Relaxed point defects in MgSc8S14Se2H6 (C2)

Each is one defect in a periodic cell, named by the atoms that it adds and removes. Nearby atoms may have rearranged, and its site needn't be the most stable one. Unless it was free, the lattice is the bulk crystal's, which may come from another functional.

Sc in place of one S atom (H12Mg2S27Sc17Se4, charge -1), loosely relaxed in r2SCAN:
62
Lattice="0 10.5951 0 10.9872 0 -0.029 -0.1439 0 -10.9883" pbc="T T T"
Mg 5.372 5.54 -10.991
Mg 10.691 0.626 -10.393
Sc 9.589 4.059 -9.783
S 9.625 6.656 -9.817
S 4.219 1.409 -9.688
S 1.117 4.106 -9.715
Sc 4.048 9.369 -9.665
Se 6.885 4.08 -9.551
S 6.62 9.446 -9.594
Sc 1.274 6.673 -9.477
S 3.874 6.799 -9.511
Se 1.323 9.412 -9.467
Sc 6.829 1.376 -9.418
H 8.883 7.443 -8.998
H 3.565 2.278 -8.895
H 7.009 7.638 -7.641
H 2.011 2.196 -7.302
S 9.436 3.996 -7.156
S 3.843 9.23 -7.018
S 7.046 1.545 -6.911
Sc 6.71 4.059 -6.859
Sc 3.889 6.565 -6.939
S 1.372 6.718 -6.945
S 4.162 4.079 -6.775
Sc 9.54 1.409 -6.714
S 6.585 6.74 -6.73
Sc 1.202 9.242 -6.75
S 9.679 9.516 -6.727
S 1.216 1.343 -6.636
H 10.274 4.875 -6.552
H 4.604 9.968 -6.191
H 0.75 4.731 -4.684
H 6.305 10.286 -4.594
S 6.66 4.428 -4.373
S 4.235 6.705 -4.318
S 9.928 1.419 -4.219
Sc 4.187 4.02 -4.219
S 1.316 9.374 -4.196
Sc 9.786 9.375 -4.175
Sc 6.96 6.867 -4.061
Sc 1.514 1.271 -3.982
S 9.459 6.873 -3.986
S 4.043 1.504 -3.921
S 1.555 3.981 -3.904
H 3.287 7.524 -3.821
S 7.076 9.483 -3.834
H 7.99 2.386 -3.49
H 7.459 2.445 -2.927
H 1.898 7.541 -1.906
Sc 9.133 1.703 -1.847
Se 4.004 4.118 -1.464
Sc 9.503 6.786 -1.46
S 6.935 6.896 -1.475
Sc 4.04 1.431 -1.413
S 1.371 1.52 -1.402
S 9.668 4.155 -1.393
Se 9.533 9.613 -1.373
Sc 1.3 4.102 -1.229
S 1.131 6.718 -1.152
S 4.22 9.515 -1.176
Sc 6.737 9.459 -1.119
S 6.761 1.413 -0.998

Sc in place of one S atom (H12Mg2S27Sc17Se4, charge -3), relaxed in r2SCAN:
62
Lattice="0 10.5951 0 10.9872 0 -0.029 -0.1439 0 -10.9883" pbc="T T T"
S 4.222 1.363 -9.874
S 9.728 6.722 -9.911
S 6.705 9.423 -9.779
Sc 4.161 9.467 -9.822
Sc 9.493 4.169 -9.664
Se 6.834 4.126 -9.563
S 3.915 6.795 -9.576
Se 1.378 9.472 -9.569
Sc 6.748 1.371 -9.539
S 9.455 1.584 -9.545
Sc 1.341 6.864 -9.411
H 8.839 7.622 -9.406
H 1.57 3.819 -9.09
H 2.163 3.293 -8.797
H 7.455 7.483 -7.443
S 3.851 9.288 -7.126
Sc 9.513 1.302 -6.984
S 6.965 1.488 -7.031
Sc 1.524 4.037 -7.025
S 9.47 4.041 -6.998
Sc 4.011 6.669 -6.993
Sc 6.677 4.006 -6.85
S 4.087 4.061 -6.866
S 1.415 6.665 -6.942
S 1.16 1.415 -6.797
S 6.608 6.651 -6.768
Sc 1.192 9.411 -6.828
S 9.651 9.419 -6.845
H 4.678 10.078 -6.399
H 9.851 5.012 -6.109
H 6.1 10.142 -4.485
S 9.785 1.346 -4.375
S 1.55 3.918 -4.421
S 4.238 6.604 -4.39
Sc 4.162 3.886 -4.277
S 6.711 4.081 -4.318
S 9.341 6.796 -4.292
Sc 9.677 9.279 -4.31
S 1.222 9.406 -4.32
Sc 1.55 1.332 -4.234
Sc 6.86 6.599 -4.132
S 4.062 1.371 -4.033
S 7 9.273 -3.971
H 8.925 2.179 -3.748
H 3.441 7.445 -3.688
H 0.018 5.472 -2.848
H 7.494 2.067 -2.072
Sc 1.177 4.203 -1.975
Sc 9.789 6.49 -1.781
S 1.448 1.576 -1.615
Se 3.926 4.08 -1.569
S 7.068 6.695 -1.562
H 2.282 7.38 -1.617
Se 9.6 9.279 -1.579
Sc 4.033 1.336 -1.446
S 4.319 9.378 -1.353
S 6.726 1.319 -1.259
Sc 6.873 9.255 -1.306
S 9.836 4.029 -1.109
S 1.388 6.596 -0.966
Mg 10.984 0.289 -0.137
Mg 5.475 5.516 -0.126

Sc in place of one S atom (H12Mg2S27Sc17Se4, charge +2, atomic moments summing to 0.7 μB), loosely relaxed in r2SCAN:
62
Lattice="0 10.5951 0 10.9872 0 -0.029 -0.1439 0 -10.9883" pbc="T T T"
Mg 5.568 5.198 -10.93
S 3.906 6.869 -9.952
S 4.163 1.5 -9.853
S 1.154 4.355 -9.876
S 9.655 6.779 -9.852
Sc 4.011 9.517 -9.784
S 6.522 9.581 -9.775
Sc 9.656 4.131 -9.718
Sc 1.26 6.865 -9.625
S 9.417 1.582 -9.497
Se 1.332 9.518 -9.522
Sc 6.862 1.459 -9.428
H 3.205 2.268 -9.303
Se 6.968 4.134 -9.311
H 9.018 7.702 -9.107
Sc 4.003 6.634 -7.414
H 1.979 2.16 -7.311
S 1.551 6.812 -7.144
S 3.899 9.218 -7.144
S 9.391 4.027 -7.016
H 7.319 7.669 -7.018
Sc 9.423 1.354 -6.929
S 6.92 1.471 -6.928
Sc 1.175 9.291 -6.777
S 1.132 1.344 -6.657
S 9.657 9.457 -6.745
H 4.949 9.924 -6.684
Sc 6.75 3.969 -6.633
S 4.222 4.3 -6.649
S 6.481 6.707 -6.579
H 10.156 4.706 -6.148
H 0.835 4.881 -4.755
H 6.079 10.119 -4.59
S 9.773 1.38 -4.307
Sc 4.247 4.073 -4.159
Sc 9.619 9.311 -4.214
S 1.176 9.429 -4.223
Sc 1.451 1.336 -4.052
S 6.75 4.123 -4.126
S 3.97 1.577 -4.009
S 1.571 4.052 -3.996
Sc 6.818 6.609 -4.002
S 9.309 6.798 -3.971
S 6.913 9.283 -3.938
H 9.082 2.271 -3.575
H 4.649 6.332 -3.623
H 1.115 7.841 -2.425
H 7.259 2.258 -2.098
Sc 4.037 6.991 -1.652
Sc 3.988 1.478 -1.536
S 1.414 1.617 -1.501
Se 3.934 4.215 -1.452
Sc 9.353 6.759 -1.487
S 1.382 6.89 -1.479
Se 9.443 9.426 -1.482
Sc 1.146 4.165 -1.379
S 6.738 6.878 -1.423
S 4.124 9.502 -1.384
Sc 6.755 9.498 -1.291
S 6.615 1.507 -1.181
S 9.646 4.263 -1.245
Mg 10.948 0.301 -0.06

Sc in place of one S atom (H12Mg2S27Sc17Se4, charge +4, atomic moments summing to 0.6 μB), loosely relaxed in r2SCAN:
62
Lattice="0 10.5951 0 10.9872 0 -0.029 -0.1439 0 -10.9883" pbc="T T T"
Mg 10.806 0.292 -11.009
S 9.563 6.594 -10.085
Sc 4.072 9.29 -9.871
S 6.564 9.425 -9.853
S 4.028 1.443 -9.673
S 1.066 4.193 -9.727
S 9.318 1.651 -9.59
Se 6.673 4.102 -9.55
S 3.823 6.654 -9.569
Se 1.359 9.431 -9.607
Sc 6.774 1.32 -9.46
Sc 1.204 6.825 -9.502
H 8.668 7.39 -9.464
Sc 3.68 4.036 -9.414
Sc 9.443 4.124 -9.364
H 3.294 1.151 -8.588
H 7.091 7.531 -7.66
H 1.673 2.453 -7.364
S 3.809 9.331 -7.208
Sc 9.333 1.356 -6.978
S 6.811 1.501 -6.998
S 1.317 6.845 -7.035
S 3.931 4.144 -6.872
S 9.204 4.072 -6.907
Sc 3.811 6.742 -6.907
Sc 1.121 9.375 -6.864
S 9.595 9.503 -6.925
Sc 6.546 4.002 -6.824
S 6.464 6.685 -6.818
S 1.016 1.46 -6.739
H 4.758 9.988 -6.518
H 9.932 4.942 -6.168
H 6.189 10.219 -4.833
H 0.744 5.096 -4.481
S 9.652 1.449 -4.406
Sc 9.597 9.408 -4.428
Sc 4.047 4.037 -4.269
S 6.528 4.267 -4.323
S 4.177 6.689 -4.319
S 1.134 9.538 -4.348
Sc 6.912 6.758 -4.241
S 9.428 6.871 -4.151
Sc 1.329 1.4 -4.126
S 3.845 1.557 -4.07
S 6.934 9.396 -4.073
S 1.432 4.096 -3.888
H 3.294 7.614 -3.892
H 8.717 2.141 -3.731
H 1.823 7.303 -2.168
H 7.008 2.413 -1.872
S 7.047 6.934 -1.68
Sc 9.541 7.17 -1.72
Sc 3.877 1.278 -1.627
Se 9.409 9.684 -1.647
S 1.345 1.617 -1.524
S 4.161 9.41 -1.361
Sc 6.686 9.472 -1.411
Sc 1.535 4.106 -1.293
Se 4.087 4.064 -1.286
S 1.075 6.649 -1.252
S 6.447 1.447 -1.121
Mg 5.691 5.796 -0.158

Sc in place of one S atom (H12Mg2S27Sc17Se4, charge -2, atomic moments summing to 0.6 μB), loosely relaxed in r2SCAN:
62
Lattice="0 10.5951 0 10.9872 0 -0.029 -0.1439 0 -10.9883" pbc="T T T"
S 4.218 1.368 -9.878
S 9.737 6.709 -9.93
S 6.699 9.42 -9.779
Sc 4.163 9.481 -9.832
Sc 9.452 4.156 -9.661
Se 6.816 4.115 -9.57
S 3.917 6.808 -9.575
Se 1.374 9.469 -9.561
Sc 6.742 1.362 -9.549
S 9.447 1.581 -9.545
Sc 1.354 6.874 -9.421
H 8.937 7.62 -9.322
H 1.583 3.836 -9.09
H 2.186 3.325 -8.799
H 7.404 7.456 -7.481
S 3.842 9.297 -7.129
Sc 9.502 1.293 -6.988
S 6.961 1.475 -7.033
Sc 1.516 4.025 -7.017
S 9.465 4.036 -7.002
Sc 3.997 6.68 -7.001
Sc 6.674 3.964 -6.867
S 4.09 4.087 -6.858
S 1.417 6.657 -6.946
S 1.146 1.415 -6.802
S 6.608 6.626 -6.765
Sc 1.187 9.426 -6.824
S 9.652 9.418 -6.846
H 4.625 10.061 -6.338
H 9.829 5.008 -6.116
H 6.096 10.143 -4.469
S 9.782 1.347 -4.38
S 1.538 3.909 -4.428
S 4.24 6.605 -4.39
Sc 4.145 3.869 -4.265
S 6.687 4.096 -4.341
S 9.344 6.808 -4.292
Sc 9.679 9.286 -4.307
S 1.227 9.405 -4.326
Sc 1.545 1.324 -4.219
Sc 6.879 6.598 -4.117
S 4.054 1.365 -4.038
S 6.999 9.271 -3.973
H 8.927 2.166 -3.734
H 3.466 7.475 -3.701
H 0.029 5.477 -2.851
H 7.507 2.058 -2.072
Sc 1.189 4.204 -1.984
Sc 9.799 6.499 -1.791
S 1.446 1.581 -1.617
Se 3.928 4.085 -1.569
S 7.084 6.695 -1.565
H 2.295 7.366 -1.619
Se 9.607 9.281 -1.585
Sc 4.037 1.34 -1.449
S 4.328 9.385 -1.357
S 6.73 1.317 -1.263
Sc 6.88 9.254 -1.303
S 9.861 4.05 -1.091
S 1.393 6.6 -0.969
Mg -0.002 0.293 -0.112
Mg 5.472 5.528 -0.136

Sc in place of one Se atom (H12Mg2S28Sc17Se3, charge +1), loosely relaxed in r2SCAN:
62
Lattice="0 10.5951 0 10.9872 0 -0.029 -0.1439 0 -10.9883" pbc="T T T"
Mg 5.329 5.55 -10.993
Mg -0.02 10.118 -10.641
S 9.671 6.704 -9.859
S 4.137 1.277 -9.808
Sc 9.413 4.03 -9.792
Sc 4.246 9.358 -9.83
S 6.688 9.447 -9.81
S 1.012 4.202 -9.671
S 9.449 1.46 -9.579
Sc 6.811 1.375 -9.537
Se 6.765 4.065 -9.51
Sc 1.314 6.699 -9.484
S 3.845 6.844 -9.499
Sc 1.733 1.797 -9.383
H 8.959 7.487 -9.032
H 3.25 2.78 -8.3
H 2.63 3.159 -8.028
H 7.528 7.556 -7.152
S 3.709 9.396 -7.209
S 9.312 3.957 -7.11
S 1.026 1.313 -6.978
Sc 9.358 1.266 -7.007
S 6.859 1.479 -7.028
S 1.385 6.853 -7.039
Sc 3.907 6.803 -6.891
Sc 1.043 9.33 -6.851
S 9.53 9.365 -6.83
Sc 6.689 3.989 -6.748
S 6.601 6.679 -6.721
S 4.224 4.391 -6.536
H 4.4 10.343 -6.543
H 10.136 4.76 -6.415
H 6.262 10.078 -4.758
Sc 1.389 1.383 -4.5
S 9.753 1.351 -4.383
S 1.173 9.52 -4.369
H 0.507 4.794 -4.328
Sc 9.647 9.251 -4.274
S 6.742 4.078 -4.194
S 4.232 6.714 -4.238
Sc 4.22 4.034 -4.051
Sc 6.917 6.565 -4.105
S 9.435 6.745 -4.083
S 3.815 1.535 -3.975
S 7.008 9.258 -3.997
S 1.458 3.931 -3.88
H 8.99 2.322 -3.846
H 3.917 7.668 -3.342
H 7.251 2.262 -2.047
H 2.087 7.346 -1.86
Sc 9.482 6.688 -1.59
Sc 3.985 1.32 -1.452
S 6.932 6.794 -1.531
Se 9.531 9.37 -1.547
Se 3.948 4.055 -1.374
Sc 6.809 9.361 -1.352
Sc 1.231 3.982 -1.26
S 9.721 4.175 -1.289
S 4.252 9.381 -1.33
S 6.638 1.384 -1.231
S 1.174 6.657 -1.145
S 1.454 1.435 -0.925

Sc in place of one Se atom (H12Mg2S28Sc17Se3, charge +3), loosely relaxed in r2SCAN:
62
Lattice="0 10.5951 0 10.9872 0 -0.029 -0.1439 0 -10.9883" pbc="T T T"
Mg 0.11 9.268 -10.651
Sc 9.501 4.208 -9.795
S 9.806 6.874 -9.811
S 6.716 9.52 -9.777
S 3.788 1.389 -9.727
Sc 1.159 1.631 -9.682
S 1.146 4.103 -9.706
Sc 4.283 9.392 -9.71
Sc 7.077 1.401 -9.593
S 9.601 1.564 -9.572
Se 6.838 4.068 -9.618
S 3.931 6.874 -9.527
Sc 1.444 6.593 -9.421
H 4.079 2.276 -8.744
H 9.218 7.444 -8.744
H 7.096 7.585 -7.604
S 1.16 1.343 -7.084
S 6.938 1.504 -7.109
S 9.305 4.093 -7.131
S 3.781 9.307 -7.123
S 1.396 6.824 -6.998
Sc 9.413 1.446 -6.935
Sc 6.627 4.009 -6.876
Sc 3.916 6.603 -6.933
H 2.117 2.25 -6.781
S 4.08 4.107 -6.814
S 6.553 6.68 -6.775
S 9.71 9.554 -6.837
Sc 1.199 9.293 -6.666
H 10.023 4.952 -6.377
H 4.452 10.231 -6.409
H 6.218 10.2 -4.717
S 9.776 1.412 -4.368
S 6.626 4.212 -4.351
H 0.368 4.617 -4.41
Sc 4.132 4.012 -4.26
S 4.192 6.672 -4.341
Sc 9.614 9.315 -4.292
S 1.183 9.432 -4.212
Sc 6.875 6.691 -4.147
S 9.393 6.814 -4.138
S 3.799 1.505 -3.99
S 6.971 9.353 -3.995
S 1.411 3.892 -3.945
H 3.334 7.556 -3.812
Sc 1.34 1.264 -3.734
H 9.087 2.326 -3.659
H 7.326 2.393 -1.899
Sc 9.447 6.814 -1.673
H 2.19 7.496 -1.719
S 6.923 6.876 -1.569
Se 9.493 9.491 -1.558
Sc 4.066 1.5 -1.511
Se 3.964 4.173 -1.52
Sc 1.283 4.159 -1.341
S 9.777 4.331 -1.285
Sc 6.773 9.421 -1.341
S 1.436 1.506 -1.232
S 6.655 1.462 -1.198
S 4.228 9.58 -1.182
S 1.196 6.84 -1.079
Mg 5.505 5.568 -0.075

Sc in place of one Se atom (H12Mg2S28Sc17Se3, charge +5), loosely relaxed in r2SCAN:
62
Lattice="0 10.5951 0 10.9872 0 -0.029 -0.1439 0 -10.9883" pbc="T T T"
S 9.832 6.746 -9.808
S 6.877 9.558 -9.835
S 3.793 1.286 -9.704
Sc 1.147 1.631 -9.696
S 1.168 4.028 -9.667
Sc 9.456 4.183 -9.709
S 9.6 1.528 -9.634
Sc 4.507 9.321 -9.635
Sc 7.028 1.431 -9.513
Se 6.821 4.062 -9.539
S 3.909 6.854 -9.502
Sc 1.428 6.479 -9.412
H 9.197 7.37 -8.798
H 3.985 2.211 -8.73
H 7.306 7.433 -7.472
S 1.193 1.249 -7.052
S 6.998 1.43 -7.051
S 9.368 3.983 -7.068
S 3.796 9.25 -7.092
S 1.41 6.808 -7.003
Sc 9.461 1.346 -6.852
H 2.167 2.182 -6.875
Sc 3.945 6.546 -6.902
Sc 6.679 3.948 -6.791
S 9.814 9.499 -6.774
S 4.141 4.054 -6.744
S 6.587 6.594 -6.709
H 10.163 4.858 -6.423
Sc 1.267 9.225 -6.379
H 4.475 10.171 -6.387
H 6.207 10.053 -4.82
H 0.496 4.74 -4.42
S 6.724 4.068 -4.254
S 4.277 6.595 -4.308
S 9.704 1.489 -4.16
Sc 4.206 3.957 -4.195
Sc 9.556 9.257 -4.217
H 8.879 2.566 -4.098
Sc 6.954 6.57 -4.088
S 9.469 6.771 -4.038
S 6.943 9.249 -4.027
S 1.131 9.503 -3.992
S 3.848 1.441 -3.941
S 1.488 3.953 -3.945
Sc 1.4 1.348 -3.842
H 3.537 7.458 -3.598
H 6.91 2.525 -2.13
H 2.154 7.363 -1.745
Sc 9.503 6.802 -1.565
Sc 4.112 1.4 -1.467
Se 4.015 4.067 -1.452
S 6.971 6.832 -1.515
Se 9.495 9.459 -1.512
Mg 9.633 1.495 -1.354
Sc 1.346 4.154 -1.356
Sc 6.783 9.367 -1.405
S 1.354 1.502 -1.252
S 9.775 4.13 -1.26
S 6.84 1.495 -1.249
S 4.24 9.522 -1.079
S 1.202 6.728 -1.043
Mg 5.505 5.557 -0.038

Sc in place of one Se atom (H12Mg2S28Sc17Se3, charge +2, atomic moments summing to 0.4 μB), loosely relaxed in r2SCAN:
62
Lattice="0 10.5951 0 10.9872 0 -0.029 -0.1439 0 -10.9883" pbc="T T T"
Mg 5.327 5.546 -11
S 9.715 6.738 -9.858
S 4.176 1.229 -9.785
Sc 9.377 4.109 -9.761
Sc 4.373 9.315 -9.805
S 6.782 9.458 -9.849
S 0.998 4.157 -9.641
Sc 6.801 1.397 -9.52
S 9.427 1.531 -9.536
Se 6.745 4.078 -9.487
Sc 1.347 6.583 -9.458
S 3.855 6.832 -9.482
Sc 1.806 1.805 -9.35
H 9.038 7.479 -8.963
H 3.318 2.811 -8.328
H 2.702 3.203 -8.061
H 7.504 7.554 -7.16
S 3.701 9.382 -7.223
S 9.317 3.963 -7.085
S 1.06 1.3 -6.973
Sc 9.378 1.27 -6.96
S 6.879 1.465 -7.015
S 1.386 6.855 -7.034
Sc 3.922 6.779 -6.853
S 9.566 9.366 -6.871
Sc 6.694 3.972 -6.725
S 6.594 6.661 -6.721
Sc 1.073 9.319 -6.735
H 4.348 10.382 -6.581
S 4.225 4.375 -6.505
H 10.115 4.797 -6.396
H 6.206 10.03 -4.818
Sc 1.394 1.402 -4.481
S 9.751 1.34 -4.353
H 0.505 4.778 -4.326
Sc 9.592 9.221 -4.331
S 1.138 9.531 -4.301
S 6.743 4.056 -4.174
S 4.218 6.696 -4.217
Sc 6.902 6.544 -4.109
S 9.424 6.717 -4.108
S 3.817 1.515 -3.956
Sc 4.223 4.017 -4.026
S 6.968 9.238 -4.041
H 8.934 2.327 -3.934
S 1.457 3.937 -3.86
H 3.917 7.667 -3.333
H 7.186 2.275 -2.099
H 2.129 7.275 -1.84
Sc 9.478 6.641 -1.62
Se 9.484 9.304 -1.638
S 6.935 6.775 -1.538
Sc 4.046 1.294 -1.45
Sc 6.787 9.34 -1.404
Sc 1.236 4.006 -1.253
Se 3.947 4.027 -1.345
S 9.723 4.154 -1.262
S 4.251 9.358 -1.293
S 6.675 1.373 -1.237
S 1.179 6.654 -1.112
S 1.497 1.449 -0.905
Mg 10.743 0.026 -0.028

Sc in place of one Se atom (H12Mg2S28Sc17Se3, charge +4, atomic moments summing to 0.6 μB), loosely relaxed in r2SCAN:
62
Lattice="0 10.5951 0 10.9872 0 -0.029 -0.1439 0 -10.9883" pbc="T T T"
S 9.794 6.727 -9.799
S 6.875 9.56 -9.831
S 3.808 1.281 -9.72
Sc 1.14 1.647 -9.721
Sc 9.518 4.16 -9.708
S 9.58 1.501 -9.621
S 1.19 4.046 -9.607
Sc 4.505 9.322 -9.647
Sc 7.025 1.452 -9.52
Se 6.841 4.075 -9.532
Sc 1.393 6.477 -9.46
S 3.908 6.86 -9.506
H 9.127 7.459 -8.89
H 3.983 2.212 -8.749
H 7.333 7.411 -7.459
S 1.185 1.252 -7.051
S 6.995 1.438 -7.055
S 9.366 3.973 -7.055
S 3.795 9.263 -7.101
S 1.408 6.832 -7.013
Sc 9.464 1.343 -6.863
H 2.137 2.196 -6.872
Sc 3.919 6.551 -6.918
Sc 6.675 3.955 -6.794
S 9.805 9.49 -6.759
S 4.135 4.062 -6.739
S 6.579 6.6 -6.695
H 10.157 4.838 -6.389
Sc 1.266 9.24 -6.386
H 4.475 10.201 -6.409
H 6.206 10.021 -4.811
H 0.571 4.79 -4.479
S 6.719 4.065 -4.251
S 4.283 6.603 -4.314
S 9.702 1.477 -4.161
Sc 4.189 3.963 -4.184
Sc 9.577 9.245 -4.201
H 8.865 2.544 -4.085
Sc 6.965 6.559 -4.07
S 3.86 1.445 -3.953
S 9.475 6.758 -4.02
S 6.958 9.239 -4.016
S 1.134 9.522 -4.001
S 1.492 3.992 -3.896
Sc 1.403 1.396 -3.836
H 3.542 7.445 -3.574
H 6.927 2.508 -2.138
H 2.044 7.461 -1.822
Sc 4.096 1.4 -1.477
S 6.983 6.821 -1.501
Sc 9.535 6.761 -1.532
Se 9.507 9.439 -1.499
Se 4.032 4.054 -1.443
Sc 6.8 9.357 -1.392
S 1.367 1.463 -1.281
S 6.846 1.484 -1.254
Mg 9.65 1.473 -1.339
Sc 1.329 4.115 -1.272
S 9.757 4.084 -1.259
S 1.213 6.705 -1.077
S 4.257 9.514 -1.092
Mg 5.507 5.549 -0.022

Sc in place of one Mg atom (H12MgS28Sc17Se4, charge +1), loosely relaxed in r2SCAN:
62
Lattice="0 10.5951 0 10.9872 0 -0.029 -0.1439 0 -10.9883" pbc="T T T"
S 9.676 6.713 -9.853
S 4.155 1.416 -9.832
Sc 9.55 4.118 -9.772
Sc 4.101 9.39 -9.754
S 1.092 4.186 -9.728
S 6.598 9.514 -9.743
Sc 6.77 1.44 -9.471
S 9.374 1.534 -9.509
Se 6.839 4.117 -9.537
Sc 1.336 6.679 -9.467
S 3.893 6.844 -9.514
Se 1.334 9.408 -9.53
H 3.467 2.299 -9.088
H 8.93 7.553 -9.115
H 1.815 2.289 -7.408
H 7.295 7.584 -7.437
S 9.323 4.025 -7.096
S 3.816 9.329 -7.086
S 6.888 1.522 -6.978
S 1.396 6.818 -6.979
Sc 9.375 1.376 -6.902
Sc 3.902 6.664 -6.933
Sc 6.654 4.039 -6.814
Sc 1.166 9.318 -6.772
S 9.633 9.493 -6.755
S 1.078 1.403 -6.714
S 4.137 4.194 -6.738
S 6.578 6.709 -6.711
H 10.126 4.829 -6.379
H 4.559 10.177 -6.351
H 0.713 4.826 -4.636
H 6.266 10.175 -4.646
S 9.771 1.4 -4.307
S 6.711 4.192 -4.282
S 4.27 6.707 -4.313
S 1.212 9.493 -4.263
Sc 4.198 4.036 -4.21
Sc 9.681 9.314 -4.25
Sc 1.474 1.376 -4.119
Sc 6.944 6.663 -4.086
S 3.963 1.519 -4.046
S 9.451 6.816 -4.046
S 1.524 4.025 -3.922
S 7.027 9.328 -3.928
H 9.044 2.306 -3.628
H 3.566 7.594 -3.591
H 7.399 2.282 -1.947
H 1.917 7.532 -1.946
Sc 4.084 1.439 -1.55
Sc 9.513 6.672 -1.556
S 1.482 1.537 -1.513
Se 4.007 4.117 -1.484
S 6.956 6.84 -1.508
Se 9.508 9.402 -1.486
Sc 1.297 4.12 -1.251
S 9.752 4.178 -1.295
Sc 6.75 9.388 -1.265
S 4.25 9.514 -1.275
S 6.699 1.419 -1.189
S 1.175 6.717 -1.175
Sc 0.005 0.275 -0.009
Mg 5.496 5.55 -0.017

H in place of one Se atom (H13Mg2S28Sc16Se3, charge +1), loosely relaxed in r2SCAN:
62
Lattice="0 10.5951 0 10.9872 0 -0.029 -0.1439 0 -10.9883" pbc="T T T"
Mg 0.054 10.536 -10.776
S 9.606 6.744 -9.871
S 4.233 1.37 -9.765
Sc 9.561 4.108 -9.783
H 1.076 9.168 -9.761
S 1.071 4.431 -9.725
Sc 4.366 9.401 -9.732
S 6.779 9.465 -9.738
Se 6.833 4.109 -9.585
Sc 1.236 6.938 -9.598
S 3.822 6.934 -9.592
Sc 6.949 1.427 -9.532
S 9.535 1.514 -9.501
H 8.708 7.651 -9.434
H 3.809 2.193 -8.784
H 7.232 7.509 -7.565
S 3.76 9.363 -7.165
H 2.082 2.233 -7.09
S 9.294 4.072 -7.098
S 1.357 6.947 -7.109
S 6.939 1.524 -7.027
Sc 3.842 6.636 -7.023
Sc 9.432 1.442 -6.921
Sc 6.618 4.028 -6.862
S 4.071 4.169 -6.8
S 6.512 6.697 -6.769
S 9.724 9.563 -6.721
S 1.146 1.382 -6.624
Sc 1.198 9.369 -6.585
H 4.487 10.271 -6.484
H 10.015 4.967 -6.396
H 6.308 10.273 -4.629
H 0.469 4.645 -4.504
S 4.196 6.694 -4.401
S 9.757 1.39 -4.279
S 6.633 4.207 -4.334
Sc 4.137 4.022 -4.242
Sc 9.654 9.314 -4.177
Sc 6.891 6.667 -4.124
S 9.391 6.81 -4.09
S 1.232 9.42 -4.147
S 3.914 1.515 -3.995
S 7.002 9.329 -3.966
Sc 1.423 1.332 -3.915
S 1.457 3.975 -3.879
H 3.405 7.567 -3.748
H 9.174 2.264 -3.435
H 1.683 7.551 -2.176
H 7.564 2.324 -1.781
Sc 9.492 6.653 -1.577
S 6.92 6.848 -1.553
Sc 4.066 1.482 -1.494
Se 3.98 4.139 -1.507
Se 9.565 9.385 -1.465
S 1.493 1.464 -1.326
S 9.729 4.146 -1.307
S 1.158 6.719 -1.255
Sc 6.869 9.407 -1.313
S 6.731 1.429 -1.215
Sc 1.273 4.062 -1.216
S 4.334 9.572 -1.191
Mg 5.461 5.575 -0.046

H in place of one Mg atom (H13MgS28Sc16Se4, charge -1), loosely relaxed in r2SCAN:
62
Lattice="0 10.5951 0 10.9872 0 -0.029 -0.1439 0 -10.9883" pbc="T T T"
H 0.217 9.646 -10.6
S 4.153 1.435 -9.901
Sc 4.071 9.426 -9.901
Sc 9.555 3.987 -9.78
S 9.667 6.644 -9.828
S 1.111 4.146 -9.727
S 6.547 9.519 -9.708
Se 1.258 9.406 -9.59
Sc 6.837 1.461 -9.467
S 9.334 1.514 -9.459
Se 6.827 4.15 -9.545
Sc 1.311 6.636 -9.488
S 3.877 6.87 -9.545
H 3.279 2.237 -9.275
H 8.991 7.519 -9.071
H 1.703 2.148 -7.59
H 7.295 7.664 -7.43
S 3.677 9.4 -7.215
S 9.299 4.054 -7.093
Sc 9.314 1.397 -6.959
S 6.807 1.57 -6.953
Sc 3.887 6.744 -6.963
S 1.385 6.837 -6.994
Sc 6.639 4.081 -6.834
S 4.125 4.286 -6.757
Sc 1.021 9.345 -6.773
S 1.013 1.406 -6.706
S 6.57 6.783 -6.717
S 9.54 9.509 -6.651
H 4.379 10.34 -6.547
H 10.028 4.873 -6.313
H 0.775 4.885 -4.692
H 6.276 10.233 -4.597
S 9.785 1.441 -4.3
S 6.701 4.262 -4.306
S 4.266 6.781 -4.336
S 1.241 9.489 -4.289
Sc 4.19 4.078 -4.227
S 3.995 1.568 -4.124
Sc 6.956 6.723 -4.078
Sc 9.71 9.37 -4.07
Sc 1.482 1.391 -4.048
S 9.451 6.845 -4.037
S 1.526 4.055 -3.946
S 7.048 9.376 -3.894
H 3.575 7.676 -3.609
H 9.256 2.335 -3.448
H 1.95 7.538 -1.853
H 7.582 2.275 -1.785
S 1.523 1.52 -1.559
Sc 4.025 1.455 -1.609
Se 4.022 4.149 -1.516
Sc 9.528 6.751 -1.529
S 6.957 6.857 -1.506
Se 9.588 9.41 -1.396
S 4.335 9.524 -1.372
Sc 1.294 3.999 -1.268
S 9.754 4.201 -1.3
S 6.713 1.447 -1.178
S 1.193 6.659 -1.178
Sc 6.915 9.426 -1.231
Mg 5.492 5.569 -0.033
